Relaxed structures from a DFT study of Cl on O's site in amorphous In-Ga-Zn oxide (In:Ga:Zn = 5:1:3)

They can include metastable forms and reference structures, such as a clean host or a free molecule. Learned potentials proposed many of the starting structures, and made any amorphous part.

A periodic cell (ClGa8In40O95Zn24, charge +1), relaxed in r2SCAN:
168
Lattice="12.8931 0 0 0 12.8931 0 0 0 12.8931" pbc="T T T"
O 3.869 4.118 0.091
In 9.823 8.386 0.135
In 5.683 10.407 0.272
O 11.462 1.368 0.384
O 1.469 2.578 0.537
Zn 2.712 5.642 0.536
O 8.765 12.527 0.627
Zn 0.267 4.117 0.714
In 6.359 6.642 0.695
O 4.26 7.027 0.668
O 4.763 12.167 0.709
O 1.991 12.28 0.768
O 0.129 9.215 1.116
O 5.94 2.008 1.175
O 8.251 7.236 1.243
Zn 7.898 1.333 1.32
O 9.331 2.717 1.327
In 3.379 2.376 1.388
O 7.039 4.69 1.368
O 1.011 5.774 1.447
In 9.216 4.885 1.471
O 7.218 10.13 1.618
Zn 0.872 7.627 1.842
O 4.497 9.69 1.874
O 10.573 6.365 2.049
O 9.974 9.354 2.071
In 8.883 11.241 2.259
In 3.588 11.866 2.34
In 11.084 1.79 2.434
O 12.172 3.742 2.447
Ga 4.177 7.906 2.372
Zn 11.835 9.556 2.603
O 2.625 3.675 2.866
O 2.456 7.891 2.947
O 3.737 0.992 2.956
O 5.519 6.665 2.951
O 7.313 0.843 3.175
O 0.105 1.157 3.23
Zn 5.558 1.606 3.166
In 9.115 7.554 3.203
O 10.044 12.82 3.193
In 12.09 5.735 3.306
In 6.687 4.942 3.424
In 6.218 9.871 3.437
O 12.499 7.832 3.49
O 8.697 5.33 3.619
In 0.866 3.086 3.715
O 2.252 11.253 3.845
O 5.411 3.438 3.988
O 5.209 11.648 3.982
O 10.15 2.434 4.202
Zn 3.672 4.361 4.216
O 11.963 10.734 4.198
O 8.148 10.855 4.232
Ga 8.592 1.471 4.286
O 4.598 8.742 4.295
Zn 2.766 9.447 4.337
O 7.248 8.199 4.448
In 0.468 12.408 4.433
O 0.93 5.318 4.554
Zn 2.049 6.849 4.559
Ga 5.44 7.248 5.001
O 10.058 8.238 5.028
In 10.239 11.933 5.104
O 11.221 5.256 5.229
O 3.794 6.128 5.22
Zn 6.761 12.264 5.19
O 7.751 2.92 5.343
In 9.485 4.136 5.278
In 3.655 12.275 5.332
In 12.224 8.732 5.362
O 6.464 5.68 5.5
O 1.511 8.499 5.521
O 8.488 0.273 5.718
O 1.897 0.335 5.802
O 0.698 2.993 5.841
In 8.346 9.4 5.845
O 11.893 0.042 6.031
O 5.237 0.458 6.135
O 3.671 3.556 6.108
In 5.876 3.607 6.129
Zn 10.176 6.784 6.376
O 3.585 10.441 6.418
Zn 2.375 2.117 6.477
In 0.116 5.216 6.542
O 6.778 10.788 6.712
In 12.007 2.059 6.76
O 9.604 10.841 6.799
Ga 3.548 5.264 6.898
O 9.029 5.337 7.039
O 12.014 7.146 7.007
O 5.445 8.026 6.976
O 12.583 10.074 6.951
Zn 8.262 1.722 7.051
O 10.038 2.649 7.054
Ga 5.217 9.929 7.147
In 1.756 9.608 7.241
In 7.19 6.462 7.336
O 8.561 8.089 7.48
O 1.956 5.769 7.566
O 6.405 2.413 7.738
Zn 12.682 12.012 7.666
Ga 5.043 1.094 7.843
O 5.178 5.166 7.785
Zn 10.89 10.091 7.987
Zn 8.146 11.718 8.006
O 3.264 1.519 8.14
O 12.21 4.004 8.11
O 12.774 1.114 8.513
O 1.491 11.341 8.533
In 10.026 4.085 8.611
O 8.617 0.651 8.683
Zn 4.474 8.008 8.787
O 2.439 8.451 8.84
Zn 11.547 7.256 8.895
O 4.812 9.98 8.989
In 1.942 0.377 9.24
O 11.369 11.642 9.166
O 5.856 0.364 9.296
In 10.638 0.667 9.391
O 7.075 6.683 9.375
O 10.711 8.903 9.443
O 8.152 3.897 9.625
In 8.585 8.611 9.553
O 8.049 10.623 9.625
In 2.006 6.247 9.667
In 7.082 2.069 9.818
O 10.373 5.802 9.817
In 5.512 5.25 9.878
In 0.093 3.217 9.982
O 2.018 4.164 10.005
Zn 5.41 11.537 9.972
O 0.022 6.66 10.077
O 4.043 6.718 10.143
In 2.496 10.154 10.079
O 10.848 2.642 10.158
O 3.328 12.078 10.394
O 5.243 3.29 10.55
Zn 11.563 10.414 10.732
O 1.331 1.599 10.834
In 8.391 5.682 10.821
O 0.456 9.522 11.034
In 3.151 2.984 11.217
O 9.798 0.36 11.255
O 8.782 7.674 11.376
In 8.462 11.637 11.442
Ga 11.285 5.599 11.473
Ga 0.267 7.752 11.589
Cl 6.015 8.594 11.593
O 6.4 11.842 11.669
O 12.458 4.247 11.796
O 6.499 5.467 11.803
O 7.55 2.086 11.896
O 1.919 6.961 11.909
Zn 3.609 7.937 11.935
In 9.824 2.434 12.092
O 3.065 9.831 12.08
O 10.085 10.381 12.109
O 12.559 11.94 12.175
Zn 3.355 12.485 12.237
O 3.952 1.446 12.327
O 9.711 4.716 12.268
O 11.542 7.243 12.33
Zn 5.823 0.646 12.611
In 6.05 3.57 12.661
In 0.571 0.871 12.77
Zn 10.751 12.398 12.812
In 1.113 10.535 12.865

A periodic cell (ClGa8In40O95Zn24, charge +1), relaxed in HSE06:
168
Lattice="12.8931 0 0 0 12.8931 0 0 0 12.8931" pbc="T T T"
In 1.055 10.55 0.017
O 3.877 4.09 0.104
In 9.788 8.388 0.114
In 5.73 10.406 0.294
O 11.46 1.391 0.387
O 1.438 2.584 0.516
Zn 2.727 5.642 0.522
O 8.77 12.51 0.63
Zn 0.246 4.128 0.73
In 6.359 6.625 0.685
O 4.268 7.02 0.672
O 4.732 12.119 0.682
O 1.96 12.292 0.772
O 6.01 1.976 1.114
O 0.136 9.202 1.149
O 8.242 7.237 1.231
Zn 7.934 1.321 1.32
O 9.345 2.727 1.312
In 3.316 2.386 1.373
O 7.029 4.692 1.376
O 1.033 5.769 1.435
In 9.2 4.874 1.477
O 7.238 10.134 1.634
Zn 0.881 7.611 1.871
O 4.538 9.665 1.869
O 10.558 6.332 2.075
O 9.972 9.333 2.057
In 8.905 11.227 2.26
In 3.597 11.886 2.336
In 11.082 1.784 2.437
Ga 4.196 7.899 2.378
O 12.171 3.747 2.475
Zn 11.824 9.53 2.623
O 3.771 1.011 2.878
O 2.604 3.638 2.902
O 5.529 6.67 2.948
O 2.479 7.88 2.955
Zn 5.574 1.65 3.106
O 7.322 0.865 3.179
In 9.109 7.55 3.189
O 10.11 12.768 3.152
O 0.091 1.168 3.251
In 12.072 5.727 3.338
In 6.681 4.976 3.432
In 6.226 9.87 3.439
O 12.505 7.808 3.514
O 8.684 5.324 3.626
In 0.843 3.09 3.742
O 2.272 11.258 3.825
O 5.441 3.454 3.995
O 5.204 11.645 3.967
O 10.105 2.441 4.166
Zn 3.682 4.334 4.223
O 11.995 10.726 4.209
O 8.151 10.863 4.218
Ga 8.544 1.518 4.315
O 4.614 8.745 4.298
Zn 2.771 9.442 4.311
O 7.272 8.209 4.427
In 0.481 12.41 4.419
O 0.917 5.322 4.58
Zn 2.049 6.848 4.575
Ga 5.428 7.258 5.035
O 10.072 8.231 5.012
In 10.258 11.961 5.084
O 11.225 5.229 5.244
O 3.794 6.117 5.224
Zn 6.775 12.251 5.187
In 9.487 4.138 5.28
In 3.674 12.239 5.344
O 7.752 2.941 5.385
In 12.246 8.734 5.37
O 6.464 5.696 5.511
O 1.528 8.517 5.526
O 1.931 0.333 5.749
O 8.505 0.284 5.705
In 8.373 9.4 5.818
O 0.696 2.984 5.858
O 11.91 0.05 6.016
O 3.687 3.548 6.112
O 5.241 0.401 6.171
In 5.883 3.63 6.15
Zn 10.195 6.774 6.346
O 3.611 10.435 6.435
Zn 2.389 2.102 6.464
In 0.123 5.208 6.562
O 6.812 10.771 6.682
In 12.021 2.05 6.783
O 9.631 10.842 6.756
Ga 3.553 5.256 6.899
O 10.064 2.668 7.041
O 9.04 5.35 7.032
O 12.022 7.132 7
O 5.452 8.015 6.96
O 12.606 10.056 6.96
Zn 8.286 1.723 7.062
Ga 5.26 9.916 7.135
In 1.785 9.626 7.237
In 7.207 6.475 7.333
O 8.542 8.112 7.476
O 1.967 5.752 7.584
O 6.398 2.4 7.731
Zn 12.663 12.007 7.665
O 5.179 5.142 7.783
Ga 5.044 1.083 7.854
Zn 10.898 10.086 7.968
Zn 8.186 11.702 7.989
O 3.258 1.495 8.135
O 12.227 4.001 8.134
O 12.753 1.086 8.512
O 1.476 11.359 8.525
In 10.042 4.088 8.605
O 8.635 0.649 8.676
Zn 4.474 8.066 8.833
Zn 11.555 7.246 8.894
O 2.442 8.509 8.86
O 4.92 9.978 8.964
In 1.934 0.382 9.24
O 11.345 11.637 9.163
O 5.836 0.398 9.337
In 10.64 0.662 9.41
O 7.063 6.667 9.362
O 10.7 8.891 9.416
In 8.588 8.623 9.541
O 8.166 3.908 9.584
O 8.098 10.631 9.621
In 2.015 6.241 9.678
In 7.085 2.092 9.803
O 10.378 5.793 9.821
In 5.5 5.261 9.871
In 0.087 3.242 10.018
Zn 5.375 11.553 9.977
O 2.011 4.17 10.056
O 0.048 6.686 10.063
O 4.034 6.712 10.117
In 2.352 10.168 10.121
O 10.854 2.636 10.162
O 3.289 12.048 10.386
O 5.239 3.309 10.555
Zn 11.505 10.393 10.721
O 1.313 1.6 10.821
In 8.379 5.679 10.795
O 0.399 9.529 11.065
In 3.165 2.979 11.22
O 9.791 0.361 11.258
O 8.759 7.671 11.35
In 8.462 11.646 11.433
Ga 11.242 5.603 11.496
Ga 0.255 7.745 11.589
Cl 5.979 8.601 11.603
O 6.409 11.833 11.675
O 7.599 2.151 11.844
O 12.429 4.269 11.807
O 6.501 5.462 11.797
O 1.916 6.978 11.903
Zn 3.576 7.986 11.988
In 9.816 2.449 12.081
O 2.972 9.854 12.092
O 10.047 10.363 12.101
O 12.536 11.952 12.204
Zn 3.318 12.456 12.234
O 3.917 1.429 12.329
O 9.678 4.732 12.269
O 11.519 7.253 12.32
Zn 5.778 0.618 12.607
In 6.075 3.563 12.649
In 0.552 0.878 12.759
Zn 10.735 12.425 12.826

A periodic cell (ClGa8In40O95Zn24, charge -1), relaxed in r2SCAN:
168
Lattice="12.8931 0 0 0 12.8931 0 0 0 12.8931" pbc="T T T"
In 9.604 8.308 0.067
In 5.643 10.308 0.142
O 3.827 4.232 0.164
O 11.528 1.401 0.403
O 1.454 2.661 0.579
Zn 2.631 5.715 0.564
In 6.266 6.472 0.625
O 4.96 12.207 0.621
Zn 0.19 4.145 0.743
O 4.255 7.064 0.692
O 0.341 9.113 0.664
O 2.124 12.354 0.73
O 8.344 12.764 0.845
O 8.171 7.019 1.183
O 6.035 1.914 1.342
O 6.918 4.565 1.381
In 9.123 4.871 1.429
In 3.334 2.422 1.468
O 9.373 2.728 1.51
O 0.93 5.817 1.513
O 7.222 10.074 1.528
O 11.049 11.393 1.458
Zn 0.942 7.732 1.837
O 4.484 9.734 1.842
Zn 7.932 1.454 1.892
O 9.871 9.1 1.994
In 9.018 11.199 2.049
O 10.53 6.252 2.065
Zn 11.775 9.728 2.188
In 3.689 11.883 2.238
Ga 4.205 7.95 2.384
In 11.12 1.79 2.505
O 12.154 3.745 2.499
O 2.626 3.704 2.948
O 3.686 0.972 3.003
O 5.422 6.613 3.021
O 2.49 7.9 2.976
O 0.149 1.187 3.203
In 12.146 5.821 3.239
In 9.117 7.493 3.162
Zn 5.479 1.611 3.261
O 12.457 7.987 3.264
O 9.847 0.297 3.397
In 6.596 4.912 3.412
In 6.29 9.914 3.365
O 8.602 5.29 3.591
O 7.23 0.999 3.69
O 2.293 11.252 3.748
In 0.844 3.13 3.757
O 5.242 11.663 3.924
O 5.395 3.419 4.125
O 11.95 10.735 4.09
O 8.35 10.849 4.1
Zn 3.657 4.37 4.317
O 4.651 8.781 4.282
In 0.47 12.37 4.31
O 7.261 8.185 4.352
Zn 2.803 9.477 4.363
Ga 8.789 1.446 4.605
O 0.914 5.374 4.571
Zn 2.079 6.868 4.596
O 10.419 2.478 4.709
Ga 5.439 7.24 4.993
O 10.082 8.207 4.989
In 10.226 11.81 4.991
Zn 6.754 12.369 5.131
In 9.468 4.289 5.219
O 11.21 5.398 5.179
In 12.195 8.82 5.171
O 3.784 6.134 5.297
In 3.615 12.277 5.251
O 6.466 5.652 5.502
O 1.465 8.528 5.47
O 7.88 2.938 5.631
O 1.839 0.298 5.744
In 8.35 9.349 5.754
O 11.859 0.008 5.864
O 0.633 3.019 5.858
O 8.5 0.165 5.962
O 5.17 0.347 6.203
O 3.598 3.526 6.17
In 5.858 3.541 6.219
O 3.513 10.427 6.384
Zn 2.257 2.073 6.517
Zn 10.212 6.848 6.452
O 6.757 10.716 6.535
In 11.856 2.017 6.566
In 0.067 5.25 6.553
O 9.641 10.722 6.724
O 5.447 8.013 6.931
O 12.543 10.097 6.854
Ga 3.491 5.228 6.959
Ga 5.183 9.913 7.031
O 9.123 5.257 7.09
O 12.049 7.172 7.053
Zn 8.175 1.667 7.252
In 7.219 6.333 7.318
In 1.654 9.572 7.253
O 8.543 7.971 7.36
Zn 12.68 12.094 7.466
O 10.082 2.129 7.631
O 1.912 5.805 7.596
O 6.261 2.28 7.81
O 5.16 5.107 7.785
Zn 8.243 11.681 7.807
Ga 4.909 0.947 7.919
Zn 10.912 10.029 7.973
O 3.15 1.437 8.136
O 12.124 4.025 8.098
O 12.818 1.118 8.354
O 1.364 11.288 8.587
In 10.01 3.977 8.68
Zn 4.518 7.933 8.697
O 2.544 8.472 8.776
O 8.366 0.483 8.873
Zn 11.538 7.222 8.946
O 4.879 10.007 8.925
O 11.333 11.728 8.98
In 1.75 0.426 9.274
O 7.062 6.582 9.336
In 10.469 0.714 9.362
O 10.612 8.836 9.361
O 7.974 10.499 9.42
O 5.588 0.239 9.454
In 8.548 8.473 9.453
O 8.072 3.773 9.576
In 1.938 6.357 9.715
O 10.379 5.716 9.844
Zn 6.145 11.306 9.779
In 6.925 1.929 9.886
In 5.468 5.17 9.886
In 2.879 10.228 9.948
In 0.02 3.309 9.991
O 1.969 4.271 10.002
O 4.039 6.698 10.106
O 0.001 6.83 10.204
Zn 12.53 10.943 10.212
O 10.839 2.58 10.326
O 5.132 3.226 10.541
O 2.817 12.166 10.645
O 1.266 1.769 10.838
In 8.361 5.504 10.812
O 0.766 9.563 10.896
O 9.872 0.122 11.342
In 3.026 3.11 11.302
O 8.764 7.506 11.268
Ga 11.252 5.655 11.526
In 8.773 11.112 11.508
Cl 6.092 8.408 11.551
O 6.689 11.581 11.636
O 12.495 4.367 11.814
O 6.472 5.266 11.787
Ga 0.244 7.939 11.784
O 7.526 2.004 11.901
Zn 3.65 7.889 11.881
O 12.836 12.03 11.857
O 1.916 7.011 11.968
O 3.422 9.83 11.983
In 9.765 2.242 12.217
Zn 3.713 12.754 12.155
O 9.692 4.622 12.283
O 11.45 7.306 12.361
O 3.976 1.697 12.462
In 5.913 3.334 12.687
In 1.437 10.637 12.668
In 0.663 0.928 12.75
Zn 11.051 12.352 12.766
Zn 6.621 0.31 12.887

A periodic cell (ClGa8In40O95Zn24, charge -1), relaxed in HSE06:
168
Lattice="12.8931 0 0 0 12.8931 0 0 0 12.8931" pbc="T T T"
In 9.574 8.342 0.015
O 3.826 4.21 0.175
In 5.666 10.307 0.166
O 11.529 1.403 0.401
O 1.426 2.652 0.561
Zn 2.641 5.715 0.556
In 6.29 6.476 0.579
O 4.952 12.185 0.612
O 4.29 7.056 0.7
O 0.344 9.116 0.688
O 2.113 12.342 0.72
Zn 0.185 4.151 0.764
O 8.34 12.722 0.846
O 8.176 7.023 1.159
O 6.102 1.905 1.301
O 6.901 4.592 1.385
In 9.104 4.87 1.431
In 3.284 2.432 1.456
O 9.388 2.733 1.491
O 0.948 5.806 1.527
O 11.019 11.384 1.46
O 7.215 10.052 1.553
O 4.498 9.72 1.848
Zn 7.983 1.412 1.899
Zn 0.939 7.716 1.851
O 9.882 9.07 1.958
In 9.01 11.15 2.028
O 10.519 6.213 2.098
Zn 11.776 9.721 2.162
In 3.698 11.902 2.233
Ga 4.215 7.943 2.388
In 11.13 1.801 2.498
O 12.156 3.743 2.525
O 3.724 0.993 2.938
O 2.603 3.671 2.977
O 2.502 7.897 2.978
O 5.391 6.618 3.077
In 9.126 7.498 3.142
O 0.139 1.197 3.221
Zn 5.507 1.659 3.207
In 12.132 5.811 3.274
O 12.461 7.958 3.283
O 9.855 0.345 3.398
In 6.588 4.953 3.415
In 6.281 9.908 3.382
O 8.586 5.288 3.599
O 7.24 1.029 3.698
O 2.312 11.265 3.733
In 0.825 3.132 3.788
O 5.245 11.663 3.919
O 5.414 3.447 4.126
O 11.972 10.742 4.073
O 8.401 10.855 4.08
Zn 3.658 4.353 4.32
O 7.293 8.207 4.322
O 4.658 8.792 4.304
Zn 2.8 9.478 4.341
In 0.482 12.376 4.298
Ga 8.797 1.461 4.616
O 0.897 5.371 4.601
Zn 2.058 6.871 4.602
O 10.413 2.496 4.742
Ga 5.391 7.233 5.023
O 10.098 8.206 4.98
In 10.229 11.816 4.954
Zn 6.749 12.394 5.13
In 9.458 4.298 5.224
O 11.206 5.382 5.197
In 12.2 8.843 5.152
O 3.756 6.124 5.314
In 3.627 12.25 5.261
O 6.455 5.671 5.523
O 1.462 8.546 5.467
O 1.866 0.302 5.697
O 7.881 2.953 5.652
In 8.368 9.35 5.733
O 11.861 12.883 5.836
O 0.612 3.009 5.875
O 8.502 0.173 5.958
O 5.164 0.312 6.225
O 3.603 3.511 6.166
In 5.863 3.554 6.223
Zn 10.231 6.846 6.437
O 3.513 10.426 6.392
Zn 2.255 2.06 6.517
O 6.761 10.699 6.509
In 11.851 1.98 6.554
In 0.06 5.239 6.582
O 9.648 10.726 6.692
O 12.549 10.086 6.847
O 5.43 8.014 6.934
Ga 3.481 5.204 6.963
Ga 5.188 9.912 7.025
O 9.132 5.263 7.094
O 12.052 7.145 7.073
In 1.657 9.573 7.25
Zn 8.194 1.681 7.253
In 7.238 6.338 7.314
O 8.527 7.984 7.355
Zn 12.668 12.084 7.462
O 10.113 2.131 7.649
O 1.912 5.771 7.625
O 6.255 2.285 7.802
O 5.14 5.084 7.79
Zn 8.253 11.681 7.786
Ga 4.914 0.95 7.924
Zn 10.91 10.039 7.957
O 3.153 1.423 8.134
O 12.146 4.038 8.155
O 12.844 1.075 8.301
O 1.365 11.276 8.588
In 10.039 3.976 8.684
Zn 4.506 7.953 8.705
O 2.536 8.492 8.779
O 8.376 0.491 8.86
O 4.873 10.02 8.917
Zn 11.547 7.214 8.965
O 11.323 11.736 8.983
In 1.747 0.427 9.259
O 7.042 6.551 9.319
O 10.608 8.833 9.334
In 10.456 0.711 9.375
In 8.559 8.49 9.435
O 7.978 10.506 9.413
O 5.615 0.256 9.452
O 8.109 3.757 9.563
In 1.945 6.359 9.725
Zn 6.143 11.312 9.783
In 6.939 1.938 9.872
In 5.449 5.174 9.88
O 10.381 5.706 9.86
In 2.866 10.242 9.946
In 0.021 3.352 10.044
O 1.967 4.29 10.072
O 4.032 6.701 10.104
O 0.028 6.848 10.208
Zn 12.523 10.954 10.22
O 10.853 2.558 10.344
O 5.137 3.237 10.551
O 2.826 12.181 10.616
O 1.254 1.774 10.815
In 8.351 5.498 10.78
O 0.745 9.569 10.918
O 8.737 7.501 11.231
O 9.862 0.102 11.345
In 3.045 3.096 11.301
In 8.762 11.105 11.508
Ga 11.203 5.66 11.561
Cl 6.079 8.423 11.553
O 6.689 11.566 11.644
O 12.456 4.387 11.842
O 6.475 5.256 11.77
Ga 0.239 7.936 11.784
O 7.545 2.014 11.874
Zn 3.641 7.906 11.906
O 12.832 12.031 11.87
O 1.916 7.024 11.992
O 3.39 9.841 11.971
In 9.763 2.241 12.211
Zn 3.689 12.743 12.161
O 9.656 4.641 12.287
O 11.427 7.327 12.348
O 3.955 1.69 12.472
In 0.657 0.927 12.721
In 5.926 3.333 12.686
In 1.423 10.628 12.675
Zn 11.047 12.364 12.783
Zn 6.625 0.308 12.887

A periodic cell (Ga8In40O96Zn24), relaxed in r2SCAN:
168
Lattice="12.8931 0 0 0 12.8931 0 0 0 12.8931" pbc="T T T"
In 5.426 10.1 0.128
O 3.782 4.349 0.228
Zn 6.323 0.647 0.264
O 11.571 1.455 0.311
O 5 7.934 0.271
O 1.577 2.582 0.449
O 4.97 12.161 0.498
O 2.139 12.321 0.647
In 6.696 6.776 0.677
O 8.002 12.47 0.705
Zn 0.155 3.879 0.811
Zn 2.49 5.632 0.871
O 0.395 9.364 1.122
O 8.683 6.935 1.153
O 5.665 2.177 1.39
In 3.462 2.406 1.421
O 7.026 4.67 1.408
O 9.353 2.513 1.476
In 9.144 4.679 1.513
O 0.683 5.647 1.498
O 7.079 9.71 1.504
O 10.744 11.72 1.638
Zn 0.649 7.601 1.792
O 10.134 9.089 1.872
O 4.241 9.877 1.902
In 8.842 10.855 1.91
Zn 8.277 0.948 2.034
O 10.857 5.636 2.06
Zn 11.823 10.166 2.08
In 3.638 11.925 2.145
Ga 4.233 7.987 2.176
O 2.616 7.172 2.336
In 11.183 1.586 2.415
O 5.627 6.776 2.556
O 12.426 3.307 2.668
O 0.125 0.71 2.977
O 2.562 3.497 2.974
In 9.984 7.29 2.99
O 3.781 0.926 3.082
Zn 5.533 1.846 3.322
In 6.61 5.165 3.433
In 12.453 5.332 3.37
O 12.292 7.571 3.368
In 6.158 9.851 3.376
O 9.731 0.426 3.451
O 8.669 5.346 3.627
O 7.211 1.052 3.676
In 1.084 2.367 3.845
O 2.276 11.341 3.759
O 8.361 10.792 4.006
O 5.26 11.62 3.952
O 5.38 3.636 4.125
O 4.385 8.568 4.081
O 11.879 10.611 4.056
Zn 3.482 4.383 4.313
Zn 2.195 6.968 4.321
In 0.419 12.161 4.388
Zn 2.931 9.702 4.456
O 6.903 8.335 4.621
Ga 8.727 1.527 4.709
O 1.185 5.408 4.724
O 10.389 2.476 4.842
In 10.156 11.784 4.883
O 10.024 8.139 4.951
In 12.189 8.697 5.124
Zn 6.696 12.389 5.143
In 3.607 12.572 5.064
In 9.482 4.315 5.247
O 11.291 5.323 5.225
O 3.827 6.175 5.239
Ga 5.347 7.387 5.209
O 1.505 8.59 5.244
O 1.826 0.737 5.325
O 6.461 5.772 5.542
O 7.838 2.991 5.698
In 8.326 9.333 5.713
O 0.544 3.022 5.868
O 11.834 12.8 5.851
O 8.421 0.187 6.007
O 5.138 0.431 6.207
O 3.598 3.579 6.191
In 5.834 3.626 6.227
O 3.489 10.573 6.243
Zn 10.24 6.835 6.442
In 11.767 1.967 6.53
Zn 2.193 2.237 6.638
In 0.12 5.227 6.569
O 9.622 10.717 6.648
O 6.739 10.801 6.562
O 12.506 10.019 6.788
Ga 3.519 5.312 6.903
O 5.268 8.174 6.955
Ga 5.116 10.087 7.004
O 9.154 5.29 7.127
O 12.054 7.178 7.056
In 1.642 9.567 7.119
Zn 8.112 1.716 7.343
In 7.289 6.358 7.351
O 8.566 8.036 7.4
O 1.952 5.822 7.592
Zn 12.539 11.976 7.585
O 10.032 2.162 7.672
Zn 8.244 11.77 7.736
O 5.158 5.213 7.8
Ga 4.857 0.987 7.942
O 6.184 2.348 7.861
Zn 10.863 9.991 7.912
O 3.066 1.394 8.122
O 12.113 4.104 8.18
O 12.656 1.025 8.324
O 1.457 11.335 8.325
In 9.996 4.006 8.744
Zn 4.421 8.057 8.692
O 2.419 8.489 8.725
Zn 11.529 7.187 8.948
O 4.719 10.096 8.867
O 8.315 0.548 8.967
O 11.209 11.638 9.081
In 1.617 0.398 9.242
O 7.037 6.718 9.342
In 10.483 0.726 9.354
O 10.637 8.848 9.406
O 7.993 10.652 9.359
O 5.525 0.276 9.503
In 8.507 8.62 9.476
O 8.022 3.885 9.625
In 2.006 6.309 9.64
Zn 6.017 11.302 9.692
In 5.476 5.301 9.909
In 2.667 10.255 9.872
In 6.826 2.051 9.957
In 0.004 3.369 10.021
O 1.989 4.262 10.012
O 10.335 5.785 9.967
O 0.062 6.691 10.093
O 4.043 6.835 10.132
O 10.802 2.616 10.32
O 5.135 3.401 10.631
Zn 11.641 10.459 10.646
O 2.585 12.136 10.665
O 1.176 1.765 10.771
In 8.334 5.653 10.839
O 0.483 9.47 11.003
O 9.789 0.251 11.381
In 2.963 3.134 11.384
O 8.442 7.745 11.366
In 8.436 11.568 11.385
O 6.519 10.858 11.487
Ga 0.277 7.732 11.618
Ga 11.182 5.514 11.669
O 6.47 5.517 11.84
O 12.476 4.291 11.885
Zn 3.586 7.82 11.863
O 3.317 9.771 11.853
O 10.043 10.312 11.936
O 12.708 11.942 11.939
O 7.379 2.041 12.002
O 1.903 6.946 12.104
Zn 3.669 12.717 12.054
In 9.752 2.293 12.198
O 3.987 1.654 12.34
O 9.607 4.574 12.295
O 11.525 7.222 12.355
In 1.345 10.588 12.641
In 0.663 0.851 12.675
In 5.925 3.619 12.75
In 9.795 8.364 12.808
Zn 10.978 12.314 12.766
